Relaxed structures from a DFT study of S on As's site at the perfect screw dislocation in GaAs (F-43m)

They can include metastable forms and reference structures, such as a clean host or a free molecule. Learned potentials proposed many of the starting structures, and made any amorphous part.

The defect in the dipole's cell (As287Ga288S, charge +1), relaxed in r2SCAN:
576
Lattice="21.2493 -19.6576 2.0034 20.655 19.6576 -2.0062 0 0 16.0337" pbc="T T T"
Ga 30.105 10.233 -0.972
As 27.774 9.467 -0.755
Ga 13.838 6.886 -0.677
As 13.841 9.342 -0.747
As 25.463 6.183 -0.562
Ga 16.151 10.184 -0.603
Ga 23.123 10.262 -0.567
As 16.147 12.647 -0.572
Ga 25.429 13.559 -0.592
As 18.509 6.126 -0.505
Ga 20.819 6.966 -0.487
As 20.809 9.422 -0.53
As 23.113 12.719 -0.507
Ga 18.461 13.474 -0.477
Ga 18.539 3.672 -0.36
As 18.439 15.929 -0.325
Ga 20.74 16.785 -0.298
Ga 40.716 0.405 0.012
As 20.645 19.234 -0.039
Ga 5.787 0.482 0.112
Ga 30.011 0.569 0.318
As 25.704 -3.656 0.388
Ga 14.123 -2.955 0.381
As 5.686 2.921 0.384
Ga 35.981 3.617 0.438
Ga 28.016 -2.808 0.476
As 33.669 2.756 0.614
Ga 8.003 3.692 0.621
As 11.854 -3.883 0.693
As 8.008 6.159 0.734
As 30.401 -6.951 0.842
Ga 11.811 -6.298 0.772
Ga 31.281 6.96 0.908
As 10.334 9.396 0.984
As 31.291 9.416 0.983
As 9.46 -6.97 1.119
Ga 10.329 6.934 1.064
Ga 32.707 -6.158 1.204
As 28.937 6.258 1.219
Ga 12.664 10.167 1.21
As 32.694 -3.669 1.303
As 12.727 2.783 1.33
Ga 28.942 3.839 1.298
Ga 26.614 10.281 1.293
As 15.016 6.091 1.373
Ga 24.3 7.001 1.45
As 17.32 9.385 1.42
As 24.294 9.456 1.421
As 26.615 12.742 1.364
Ga 14.976 13.448 1.425
Ga 7.041 -2.768 1.528
Ga 15.03 3.632 1.52
As 21.989 6.157 1.525
Ga 17.329 6.925 1.473
Ga 19.635 10.218 1.474
As 19.622 12.674 1.523
Ga 21.933 13.516 1.521
As 4.738 -3.64 1.585
Ga 35.021 -2.931 1.586
As 26.66 2.908 1.579
As 10.711 -0.569 1.659
As 19.71 2.852 1.681
Ga 22.012 3.702 1.666
As 21.897 15.969 1.68
As 34.904 -0.486 1.899
Ga 12.946 0.367 1.918
Ga 26.611 0.441 1.895
As 17.505 -0.452 2.024
As 24.345 -0.396 1.98
Ga 2.274 0.439 2
Ga 19.798 0.405 1.97
Ga 37.226 0.389 2.014
As 6.954 -0.334 2.096
As 20.002 -16.807 2.291
Ga 22.31 -15.952 2.305
As 22.198 -3.691 2.287
Ga 17.572 -2.903 2.274
Ga 24.498 -2.836 2.325
As 22.282 -13.5 2.443
As 19.923 -6.989 2.441
Ga 22.233 -6.144 2.445
As 15.271 -3.752 2.403
As 37.17 2.822 2.389
Ga 4.533 3.73 2.405
Ga 17.626 -12.743 2.49
Ga 24.595 -12.663 2.517
As 17.62 -10.286 2.541
As 24.592 -10.205 2.547
Ga 19.934 -9.444 2.491
Ga 15.281 -6.205 2.538
As 15.307 -13.581 2.589
As 26.91 -6.907 2.607
As 29.266 -3.631 2.615
Ga 10.612 -2.915 2.612
Ga 26.905 -9.363 2.68
As 9.175 3.01 2.723
Ga 12.966 -9.475 2.759
As 12.97 -7.026 2.773
Ga 29.239 -6.103 2.788
Ga 32.459 3.654 2.769
As 32.474 6.113 2.839
Ga 30.025 0.612 2.928
Ga 30.11 10.251 3.041
Ga 9.073 0.605 3.068
As 11.522 6.105 3.136
As 33.917 -7.037 3.2
Ga 8.288 -6.1 3.188
Ga 11.524 3.637 3.231
As 30.118 3.015 3.258
Ga 13.84 6.914 3.336
Ga 27.776 7.015 3.28
As 13.83 9.376 3.266
As 27.782 9.468 3.271
As 8.314 -3.63 3.362
Ga 31.556 -2.918 3.367
As 25.464 6.19 3.449
Ga 16.149 10.189 3.409
Ga 23.119 10.255 3.441
As 16.142 12.647 3.443
Ga 25.425 13.55 3.408
As 18.501 6.116 3.501
Ga 20.813 6.959 3.519
As 20.805 9.415 3.476
As 23.11 12.711 3.499
Ga 18.454 13.484 3.535
As 36.219 -3.752 3.565
Ga 3.544 -2.833 3.648
As 16.218 2.811 3.584
Ga 18.528 3.659 3.649
Ga 25.484 3.737 3.566
Ga 38.521 -2.905 3.694
As 23.184 2.89 3.689
As 18.424 15.94 3.684
Ga 20.727 16.793 3.717
As 38.454 -0.454 3.95
As 27.908 -0.335 3.879
As 3.378 -0.394 3.988
As 20.963 -0.422 3.998
Ga 16.265 0.371 3.967
Ga 23.24 0.441 3.968
Ga 40.748 0.407 4.001
As 20.634 19.241 3.994
As 13.938 -0.483 4.069
Ga 5.649 0.439 4.074
Ga 33.891 0.383 4.063
As 23.477 -16.771 4.285
Ga 18.83 -15.992 4.329
As 18.74 -3.726 4.292
Ga 21.039 -2.871 4.263
As 31.666 -0.57 4.319
Ga 18.763 -6.179 4.439
As 25.69 -3.64 4.392
Ga 14.079 -2.927 4.388
Ga 27.989 -2.77 4.448
As 5.707 2.906 4.394
As 18.801 -13.539 4.473
As 25.76 -13.475 4.527
Ga 21.115 -12.695 4.457
As 21.105 -10.239 4.497
Ga 23.42 -9.399 4.535
As 16.455 -7.021 4.527
As 23.411 -6.942 4.475
Ga 35.984 3.643 4.459
Ga 14.144 -12.757 4.643
Ga 16.459 -9.474 4.563
Ga 25.725 -6.099 4.565
As 33.681 2.792 4.65
Ga 28.074 -12.657 4.699
As 14.146 -10.308 4.711
As 28.074 -10.205 4.706
As 11.745 -3.662 4.679
Ga 7.997 3.83 4.681
Ga 11.76 -6.147 4.773
As 7.987 6.253 4.757
Ga 30.4 -9.429 4.937
As 30.409 -6.973 4.854
Ga 31.278 6.945 4.913
As 10.337 9.409 4.994
As 31.288 9.404 4.987
As 9.451 -6.945 5.137
Ga 10.333 6.95 5.07
Ga 32.759 -6.304 5.198
As 28.959 6.166 5.241
As 32.803 -3.888 5.279
Ga 12.663 10.177 5.252
Ga 26.602 10.291 5.3
As 12.72 2.733 5.369
Ga 28.947 3.703 5.36
As 15.011 6.072 5.378
As 17.321 9.377 5.426
As 24.29 9.451 5.43
As 26.599 12.742 5.376
Ga 14.978 13.442 5.447
Ga 7.059 -2.811 5.502
Ga 15.028 3.607 5.537
As 21.984 6.158 5.532
Ga 17.326 6.916 5.482
Ga 24.294 6.995 5.461
Ga 19.636 10.216 5.48
As 19.628 12.675 5.527
Ga 21.94 13.52 5.527
As 4.743 -3.654 5.585
Ga 35.068 -2.955 5.586
As 26.637 2.926 5.59
Ga 9.036 0.553 5.675
As 19.71 2.852 5.685
Ga 22.012 3.705 5.67
As 21.909 15.977 5.681
As 35.139 -0.505 5.936
Ga 19.782 0.403 5.947
Ga 26.741 0.488 5.862
As 17.5 -0.46 5.971
As 6.825 -0.39 6.027
As 24.44 -0.379 5.988
Ga 2.276 0.441 6.05
Ga 37.379 0.384 6.018
Ga 12.851 0.327 6.132
As 20.008 -16.806 6.294
Ga 22.312 -15.957 6.309
As 22.211 -3.681 6.304
Ga 17.563 -2.908 6.268
Ga 24.512 -2.821 6.342
As 22.287 -13.503 6.449
As 15.264 -3.761 6.383
As 37.198 2.816 6.386
Ga 4.532 3.73 6.388
Ga 17.633 -12.728 6.503
Ga 24.599 -12.663 6.526
Ga 19.939 -9.435 6.503
As 19.93 -6.979 6.455
Ga 15.279 -6.214 6.533
Ga 22.241 -6.136 6.458
As 15.317 -13.561 6.611
As 17.625 -10.274 6.555
As 24.589 -10.209 6.554
As 26.899 -6.93 6.608
As 29.22 -3.655 6.588
Ga 12.961 -9.48 6.733
Ga 26.907 -9.388 6.682
As 12.961 -7.027 6.72
As 9.168 2.867 6.654
Ga 29.217 -6.114 6.782
Ga 10.61 -3.016 6.826
Ga 32.427 3.649 6.793
As 31.649 -0.593 6.909
As 32.461 6.11 6.854
Ga 30.106 10.231 7.049
As 10.695 -0.591 7.084
As 11.507 6.099 7.139
Ga 8.268 -6.108 7.211
Ga 31.554 -3.02 7.158
Ga 11.479 3.636 7.206
As 33.912 -7.026 7.266
As 30.122 2.875 7.339
Ga 13.838 6.885 7.341
Ga 27.77 7.022 7.255
As 13.842 9.341 7.27
As 27.775 9.467 7.264
As 8.271 -3.651 7.403
Ga 16.154 10.176 7.419
Ga 23.123 10.262 7.449
Ga 25.43 13.559 7.425
As 18.509 6.125 7.511
As 25.464 6.184 7.456
Ga 20.82 6.965 7.529
As 20.809 9.421 7.486
As 16.153 12.636 7.452
As 23.113 12.719 7.509
Ga 18.463 13.473 7.542
As 36.216 -3.76 7.596
As 16.242 2.816 7.601
Ga 25.48 3.73 7.605
Ga 38.514 -2.906 7.716
Ga 3.559 -2.824 7.65
As 23.176 2.89 7.696
Ga 18.54 3.672 7.656
As 18.441 15.929 7.687
Ga 20.74 16.786 7.722
Ga 33.798 0.337 7.863
Ga 23.231 0.44 7.943
As 38.453 -0.458 8.015
As 3.476 -0.381 8.008
As 20.936 -0.417 7.992
As 27.785 -0.386 7.966
Ga 16.429 0.38 7.971
Ga 40.734 0.407 8.041
As 20.645 19.235 7.996
As 14.188 -0.506 8.056
Ga 5.784 0.483 8.131
As 23.474 -16.766 8.298
Ga 18.842 -15.982 8.335
As 18.724 -3.719 8.298
Ga 21.026 -2.866 8.267
Ga 29.992 0.56 8.306
Ga 18.754 -6.174 8.448
As 25.7 -3.656 8.405
Ga 14.124 -2.956 8.398
As 5.686 2.922 8.402
Ga 35.983 3.616 8.442
As 18.811 -13.533 8.479
As 25.764 -13.472 8.539
Ga 21.122 -12.692 8.462
As 21.11 -10.239 8.505
Ga 23.423 -9.4 8.544
As 16.442 -7.013 8.537
As 23.412 -6.946 8.486
Ga 28.01 -2.807 8.485
Ga 16.448 -9.469 8.573
Ga 25.726 -6.11 8.573
As 33.676 2.735 8.621
Ga 8.003 3.694 8.638
Ga 14.131 -12.741 8.654
Ga 28.072 -12.634 8.744
As 14.126 -10.281 8.721
As 28.076 -10.183 8.732
As 11.854 -3.883 8.71
Ga 11.812 -6.298 8.789
As 8.009 6.16 8.751
Ga 30.409 -9.416 8.948
As 30.402 -6.95 8.855
Ga 31.288 6.948 8.93
As 10.335 9.399 9.001
As 31.294 9.407 9.003
As 9.46 -6.971 9.138
Ga 10.329 6.936 9.081
Ga 32.709 -6.155 9.212
As 28.941 6.255 9.238
Ga 12.665 10.167 9.227
As 32.696 -3.667 9.303
As 12.727 2.782 9.347
Ga 28.949 3.836 9.316
Ga 26.614 10.281 9.311
As 15.017 6.089 9.391
As 17.323 9.379 9.44
As 24.295 9.456 9.438
As 26.615 12.742 9.381
Ga 14.978 13.437 9.444
Ga 7.041 -2.768 9.544
Ga 15.03 3.631 9.537
As 21.99 6.157 9.542
Ga 17.33 6.921 9.492
Ga 24.3 7 9.467
Ga 19.636 10.215 9.491
As 19.626 12.671 9.54
Ga 21.936 13.514 9.538
As 4.739 -3.639 9.601
Ga 35.026 -2.933 9.583
As 26.664 2.909 9.599
As 10.711 -0.569 9.676
As 19.711 2.852 9.698
Ga 22.012 3.701 9.684
As 21.9 15.967 9.696
As 34.909 -0.487 9.931
Ga 12.946 0.367 9.934
Ga 26.611 0.442 9.919
As 17.505 -0.453 10.041
As 24.345 -0.394 10.003
Ga 2.274 0.44 10.027
Ga 19.798 0.405 9.988
Ga 37.225 0.386 10.01
As 6.954 -0.333 10.113
As 20.011 -16.802 10.305
Ga 22.315 -15.948 10.322
As 22.199 -3.69 10.305
Ga 17.572 -2.903 10.292
Ga 24.499 -2.834 10.343
As 15.271 -3.752 10.42
As 37.176 2.821 10.395
Ga 4.535 3.732 10.424
As 22.287 -13.496 10.46
Ga 17.628 -12.739 10.505
Ga 24.599 -12.659 10.534
Ga 19.935 -9.442 10.508
As 19.924 -6.986 10.459
Ga 22.234 -6.143 10.463
As 15.311 -13.581 10.605
As 17.621 -10.283 10.558
As 24.595 -10.202 10.564
As 26.912 -6.904 10.624
Ga 15.281 -6.205 10.555
As 29.264 -3.629 10.629
Ga 10.612 -2.915 10.629
Ga 26.908 -9.361 10.697
As 9.175 3.011 10.739
Ga 12.966 -9.476 10.776
As 12.97 -7.027 10.79
Ga 29.242 -6.101 10.802
Ga 32.481 3.615 10.768
Ga 30.036 0.61 10.915
As 32.484 6.085 10.86
Ga 9.074 0.606 11.085
Ga 30.111 10.248 11.057
As 33.918 -7.035 11.212
Ga 8.289 -6.1 11.206
Ga 11.525 3.637 11.247
As 11.522 6.106 11.153
As 30.13 3.009 11.273
Ga 27.777 7.013 11.295
As 13.831 9.377 11.283
As 27.782 9.467 11.288
As 8.314 -3.63 11.379
Ga 31.558 -2.924 11.36
Ga 13.84 6.913 11.352
Ga 16.15 10.186 11.427
Ga 25.427 13.549 11.425
As 18.502 6.114 11.519
As 25.465 6.19 11.466
Ga 20.814 6.957 11.535
As 20.807 9.413 11.494
Ga 23.12 10.253 11.458
As 16.144 12.647 11.461
As 23.113 12.709 11.516
As 36.23 -3.751 11.562
As 16.218 2.81 11.601
Ga 25.485 3.737 11.584
Ga 18.458 13.478 11.551
Ga 38.533 -2.912 11.71
Ga 3.546 -2.833 11.665
As 23.185 2.89 11.707
Ga 18.528 3.657 11.666
As 18.43 15.936 11.701
Ga 20.733 16.789 11.733
As 27.925 -0.332 11.898
As 38.422 -0.46 11.968
As 3.382 -0.394 12.009
As 20.964 -0.422 12.017
Ga 16.265 0.371 11.984
Ga 23.241 0.442 11.988
Ga 40.732 0.406 12.032
As 20.631 19.238 12.012
As 13.937 -0.484 12.085
Ga 5.652 0.439 12.093
Ga 33.899 0.368 12.07
As 23.478 -16.769 12.304
Ga 18.834 -15.99 12.338
As 18.74 -3.726 12.31
Ga 21.039 -2.871 12.281
As 31.679 -0.58 12.33
As 25.694 -3.638 12.41
Ga 14.079 -2.928 12.405
As 5.709 2.907 12.412
As 18.803 -13.538 12.488
As 25.762 -13.472 12.545
Ga 21.117 -12.693 12.472
As 21.107 -10.238 12.514
As 16.454 -7.022 12.545
As 23.413 -6.94 12.492
Ga 18.763 -6.179 12.457
Ga 27.994 -2.766 12.464
Ga 35.993 3.643 12.456
Ga 16.458 -9.475 12.58
Ga 23.422 -9.398 12.551
Ga 25.728 -6.098 12.583
Ga 14.145 -12.761 12.655
Ga 28.077 -12.654 12.717
As 14.146 -10.311 12.728
As 28.079 -10.199 12.724
As 11.745 -3.663 12.696
As 33.701 2.766 12.682
Ga 7.998 3.831 12.698
Ga 11.759 -6.147 12.79
As 7.988 6.254 12.775
As 30.416 -6.963 12.871
Ga 31.28 6.938 12.921
Ga 30.405 -9.423 12.954
As 10.338 9.411 13.011
As 31.288 9.398 13.001
Ga 10.334 6.951 13.087
As 9.451 -6.947 13.154
Ga 32.771 -6.303 13.215
As 32.798 -3.872 13.295
As 28.961 6.163 13.256
Ga 12.664 10.177 13.268
Ga 26.601 10.291 13.316
As 12.72 2.733 13.385
Ga 28.951 3.699 13.37
As 15.012 6.072 13.395
As 17.322 9.377 13.444
As 24.29 9.451 13.447
As 26.599 12.742 13.393
Ga 7.061 -2.811 13.518
As 21.984 6.158 13.55
Ga 17.326 6.916 13.499
Ga 24.293 6.995 13.477
Ga 19.637 10.215 13.497
As 19.629 12.673 13.544
Ga 14.971 13.452 13.453
Ga 21.942 13.518 13.543
As 4.746 -3.656 13.601
Ga 35.081 -3.006 13.584
As 26.64 2.924 13.606
Ga 15.028 3.606 13.553
Ga 9.039 0.553 13.691
As 19.709 2.852 13.702
Ga 22.011 3.705 13.686
As 21.912 15.974 13.698
S 35.119 -0.525 13.939
Ga 26.751 0.486 13.881
As 17.499 -0.461 13.988
As 6.83 -0.391 14.043
As 24.447 -0.378 14.006
Ga 19.78 0.402 13.964
Ga 37.351 0.371 14.031
Ga 12.851 0.326 14.149
Ga 2.275 0.44 14.067
As 20.003 -16.807 14.31
Ga 22.311 -15.958 14.327
As 22.213 -3.681 14.321
Ga 17.562 -2.908 14.286
As 15.263 -3.762 14.4
Ga 24.515 -2.821 14.36
As 37.169 2.8 14.4
Ga 4.531 3.729 14.406
As 22.285 -13.504 14.466
Ga 17.633 -12.732 14.517
Ga 24.599 -12.663 14.543
Ga 19.939 -9.436 14.52
As 19.93 -6.981 14.472
Ga 15.278 -6.215 14.55
Ga 22.242 -6.137 14.475
As 15.317 -13.564 14.625
As 17.625 -10.277 14.572
As 24.59 -10.208 14.571
As 26.903 -6.927 14.625
As 29.229 -3.65 14.609
Ga 12.96 -9.482 14.748
Ga 26.909 -9.386 14.699
As 12.96 -7.028 14.737
As 9.17 2.867 14.671
Ga 29.223 -6.112 14.802
Ga 10.61 -3.016 14.843
Ga 32.418 3.655 14.817
As 31.657 -0.597 14.912
As 32.46 6.112 14.868
As 10.696 -0.591 15.101
Ga 8.268 -6.108 15.226
Ga 31.565 -3.028 15.196
Ga 11.48 3.636 15.222
As 11.507 6.099 15.156
As 33.909 -7.023 15.287
Ga 27.768 7.022 15.268
As 8.272 -3.651 15.42
As 30.119 2.874 15.357
As 36.213 -3.732 15.617
As 16.241 2.816 15.617
Ga 25.478 3.73 15.619
Ga 38.526 -2.913 15.733
Ga 3.562 -2.826 15.666
As 23.175 2.89 15.711
Ga 33.734 0.348 15.937
As 38.418 -0.468 16.03
As 3.481 -0.383 16.02
As 20.936 -0.418 16.007
As 27.806 -0.386 15.983
Ga 16.429 0.38 15.987
Ga 23.23 0.44 15.958
As 14.188 -0.505 16.073
As 23.472 -16.768 16.316
As 18.724 -3.72 16.315
Ga 21.025 -2.867 16.283
Ga 18.833 -16.003 16.351
As 18.8 -13.549 16.496
Ga 21.115 -12.702 16.479
As 21.106 -10.246 16.522
As 23.412 -6.949 16.502
Ga 18.753 -6.175 16.464
As 25.763 -13.473 16.556
Ga 16.448 -9.47 16.589
Ga 23.42 -9.404 16.561
As 16.441 -7.014 16.554
Ga 25.727 -6.111 16.59
Ga 14.132 -12.743 16.668
As 14.126 -10.283 16.737
As 28.075 -10.184 16.749
Ga 28.071 -12.634 16.761
Ga 30.408 -9.417 16.967
